Relaxed surfaces of CeZr2N4 (Pnma)

Miller indices refer to the conventional cell with roughly a = 9.8 Å, b = 3.3 Å, c = 11.4 Å. A slab's termination, or an adsorbate's site, needn't be the most stable one. Unless it was free, the lattice is the bulk crystal's, which may come from another functional.

A (001) slab (4 Ce, 16 N and 8 Zr atoms), relaxed in r2SCAN with the first 12 atoms held:
28
Lattice="3.2837 0 0 0 9.6674 0 0 0 26.2294" pbc="T T F"
N 0.821 8.93 11.172
Zr 2.463 0.78 11.48
Zr 0.821 4.102 11.542
Ce 2.463 7.205 11.976
N 0.821 2.054 12.332
N 2.463 4.678 12.705
N 2.463 9.512 13.524
N 0.821 6.888 13.897
Ce 2.463 2.371 14.253
Zr 2.463 5.613 14.749
Zr 0.821 8.936 14.687
N 0.821 4.097 15.057
N 0.821 4.569 7.993
N 2.463 7.597 8.56
Ce 0.821 2.518 8.664
Zr 2.463 5.52 8.912
N 2.463 0.785 9.097
Zr 0.821 8.709 9.089
N 2.463 3.454 10.031
N 0.821 6.085 10.63
N 0.821 1.251 15.599
N 2.463 8.288 16.198
Zr 0.821 3.876 17.14
N 2.463 5.619 17.133
Zr 2.463 0.686 17.318
Ce 0.821 7.352 17.565
N 2.463 2.763 17.67
N 0.821 9.403 18.236

A (100) slab (8 Ce, 32 N and 16 Zr atoms), relaxed in r2SCAN:
56
Lattice="3.2837 0 0 0 11.4688 0 0 0 34.824" pbc="T T F"
Ce 0.821 3.891 8.008
N 2.463 2.275 8.132
N 2.463 5.408 8.731
Zr 0.821 1.198 9.375
N 0.821 10.645 9.367
Zr 0.821 6.937 9.543
N 2.463 8.064 10.026
N 0.821 3.369 10.255
Zr 2.463 10.154 10.526
N 2.463 0.961 10.886
Zr 2.463 4.444 10.992
N 0.821 6.055 11.381
N 0.821 9.331 12.194
Ce 2.463 7.606 12.548
Ce 0.821 1.664 12.605
N 2.463 3.653 12.94
N 2.463 0.376 13.721
Zr 0.821 4.483 14.248
N 0.821 6.64 14.238
Zr 0.821 10.187 14.209
N 2.463 9.006 14.761
N 0.821 2.466 15.193
Zr 2.463 1.301 15.744
N 2.463 4.814 15.74
Zr 2.463 6.962 15.738
N 0.821 11.11 16.275
N 0.821 7.823 17.017
Ce 2.463 9.737 17.337
Ce 0.821 4.003 17.487
N 2.463 2.088 17.807
N 2.463 5.376 18.549
Zr 0.821 1.228 19.086
Zr 0.821 7.035 19.08
N 0.821 10.548 19.084
N 2.463 8.201 19.631
N 0.821 3.271 20.063
N 2.463 0.905 20.586
Zr 2.463 4.453 20.615
Zr 2.463 10.218 20.576
N 0.821 6.111 21.103
N 0.821 9.387 21.884
Ce 2.463 7.398 22.219
Ce 0.821 1.871 22.276
N 2.463 3.596 22.63
N 2.463 0.321 23.443
Zr 0.821 10.178 23.832
N 0.821 6.696 23.938
Zr 0.821 4.42 24.298
N 2.463 9.104 24.568
N 0.821 2.329 24.798
Zr 2.463 1.203 25.281
Zr 2.463 6.932 25.449
N 2.463 4.911 25.457
N 0.821 11.142 26.093
N 0.821 8.01 26.692
Ce 2.463 9.626 26.816

A (201) slab (12 Ce, 48 N and 24 Zr atoms), relaxed in r2SCAN:
84
Lattice="3.2837 0 0 0 24.8916 0 0 0 30.5645" pbc="T T F"
N 0.821 1 8.161
Zr 2.463 24.774 8.947
N 2.463 11.565 9.135
Ce 0.821 2.824 9.324
N 2.463 7.638 9.393
N 2.463 4.596 9.578
Zr 0.821 6.359 9.653
N 2.463 14.799 9.896
N 0.821 18.142 9.897
Zr 2.463 9.734 9.953
Ce 0.821 12.944 10
N 0.821 23.619 10.063
N 2.463 1.313 10.393
Zr 0.821 16.123 10.573
Zr 2.463 18.9 10.89
N 0.821 9.466 11.245
Ce 2.463 22.323 11.477
N 0.821 6.218 11.706
N 0.821 20.581 11.68
Zr 0.821 0.74 11.785
N 0.821 3.176 11.82
Zr 2.463 4.437 11.929
N 2.463 12.152 11.88
N 2.463 17.138 11.941
N 0.821 14.867 12.416
Ce 2.463 7.852 12.485
N 0.821 23.754 12.749
Zr 0.821 11.039 12.903
Zr 2.463 13.93 13.195
N 2.463 1.151 13.315
Ce 0.821 17.047 13.733
N 2.463 9.956 13.82
N 2.463 21.792 14.038
N 2.463 4.553 14.105
Zr 0.821 20.48 14.063
N 0.821 7.659 14.21
Zr 2.463 24.024 14.223
N 2.463 18.781 14.273
N 0.821 12.554 14.477
Ce 0.821 2.472 14.565
N 2.463 15.4 14.863
Zr 0.821 5.676 15.02
Zr 2.463 8.647 15.545
N 0.821 23.815 15.702
Ce 2.463 11.852 15.999
N 2.463 1.769 16.087
Zr 0.821 15.19 16.341
N 0.821 20.433 16.292
N 2.463 6.664 16.355
N 0.821 9.77 16.46
N 0.821 17.423 16.527
Zr 2.463 18.735 16.502
N 0.821 4.367 16.745
Ce 2.463 22.168 16.831
N 0.821 13.172 17.25
Zr 0.821 0.393 17.369
Zr 2.463 3.284 17.661
N 2.463 15.461 17.815
Ce 0.821 6.471 18.08
N 2.463 24.348 18.148
Zr 0.821 9.886 18.635
N 0.821 22.077 18.623
N 0.821 2.171 18.685
N 2.463 11.147 18.745
Zr 2.463 13.583 18.779
N 2.463 8.105 18.858
N 2.463 18.634 18.885
Ce 0.821 16.891 19.088
N 2.463 4.857 19.319
Zr 0.821 20.315 19.674
Zr 2.463 23.092 19.991
N 0.821 13.011 20.172
N 2.463 15.596 20.502
Ce 2.463 1.379 20.565
Zr 0.821 4.589 20.612
N 2.463 21.072 20.668
N 0.821 24.416 20.669
Zr 2.463 7.964 20.911
N 0.821 9.727 20.986
N 0.821 6.685 21.172
Ce 2.463 11.499 21.24
N 0.821 2.758 21.43
Zr 0.821 14.441 21.617
N 2.463 13.323 22.404

A (302) slab (16 Ce, 64 N and 32 Zr atoms), relaxed in r2SCAN with the first 44 atoms held:
112
Lattice="3.2837 0 0 0 39.4669 0 0 0 27.1961" pbc="T T F"
N 0.821 5.929 11.752
Ce 2.463 7.668 12.009
N 0.821 2.933 12.129
Zr 2.463 4.229 12.061
Zr 2.463 24.04 12.072
Ce 0.821 27.446 12.089
Zr 0.821 30.643 12.118
Zr 0.821 10.879 12.19
Zr 2.463 13.853 12.197
Zr 0.821 0.693 12.315
Zr 0.821 20.504 12.326
N 2.463 21.8 12.258
Zr 2.463 33.556 12.269
Ce 2.463 36.754 12.298
Ce 0.821 17.065 12.377
N 2.463 18.804 12.634
N 0.821 34.923 12.963
N 2.463 10.148 13.262
N 2.463 31.655 13.289
N 0.821 38.3 13.409
N 0.821 12.706 13.489
N 2.463 15.545 13.595
N 0.821 23.922 13.601
N 2.463 26.761 13.708
N 2.463 1.167 13.788
N 0.821 7.812 13.907
N 0.821 29.319 13.935
N 2.463 4.543 14.233
N 0.821 20.663 14.562
Ce 2.463 22.402 14.819
Ce 0.821 2.713 14.898
Zr 0.821 5.911 14.927
N 0.821 17.667 14.938
Zr 2.463 18.963 14.87
Zr 2.463 38.774 14.882
Zr 0.821 25.613 14.999
Zr 2.463 28.588 15.006
Zr 2.463 8.824 15.078
Ce 2.463 12.021 15.108
Zr 0.821 15.427 15.124
Zr 0.821 35.238 15.135
N 2.463 36.534 15.068
Ce 0.821 31.799 15.187
N 2.463 33.538 15.444
N 0.821 33.754 8.325
N 0.821 17.728 8.428
N 0.821 0.475 8.544
N 0.821 10.463 8.566
N 2.463 14.354 8.743
N 0.821 23.564 9.01
N 0.821 30.564 9.032
N 0.821 27.645 9.1
Ce 2.463 32.446 9.11
Ce 0.821 12.657 9.227
Zr 0.821 15.787 9.307
Zr 2.463 29.067 9.292
N 2.463 7.172 9.363
Zr 2.463 9.467 9.362
Zr 2.463 18.543 9.367
Zr 2.463 38.887 9.375
Zr 0.821 35.439 9.475
Ce 0.821 2.374 9.598
Zr 0.821 5.902 9.64
Zr 0.821 25.664 9.562
N 2.463 4.141 9.71
Ce 2.463 21.963 9.655
N 0.821 20.292 9.998
N 0.821 37.509 10.261
N 2.463 16.869 10.529
N 0.821 23.506 10.47
N 2.463 34.962 10.533
N 2.463 0.833 10.842
N 2.463 11.888 10.808
N 2.463 25.854 10.869
N 0.821 9.032 10.999
N 0.821 14.592 11.19
N 0.821 32.577 11.154
N 2.463 29.191 11.384
N 0.821 10.276 15.813
N 2.463 6.89 16.043
N 2.463 24.875 16.006
N 2.463 30.435 16.197
N 0.821 13.613 16.327
N 0.821 27.579 16.388
N 0.821 38.634 16.354
N 0.821 4.505 16.664
N 2.463 15.961 16.727
N 0.821 22.598 16.667
N 2.463 1.958 16.935
N 2.463 19.175 17.198
Ce 0.821 17.504 17.541
N 0.821 35.326 17.487
Zr 2.463 13.803 17.634
Zr 2.463 33.565 17.556
Ce 2.463 37.093 17.598
Zr 2.463 4.028 17.721
Zr 0.821 0.58 17.821
Zr 0.821 20.924 17.829
Zr 0.821 30 17.835
N 0.821 32.295 17.833
Zr 0.821 10.4 17.904
Zr 2.463 23.68 17.89
Ce 2.463 26.81 17.969
Ce 0.821 7.02 18.086
N 2.463 11.822 18.096
N 2.463 8.903 18.164
N 2.463 15.903 18.186
N 0.821 25.113 18.454
N 2.463 29.004 18.63
N 2.463 38.991 18.652
N 2.463 21.739 18.768
N 2.463 5.713 18.872
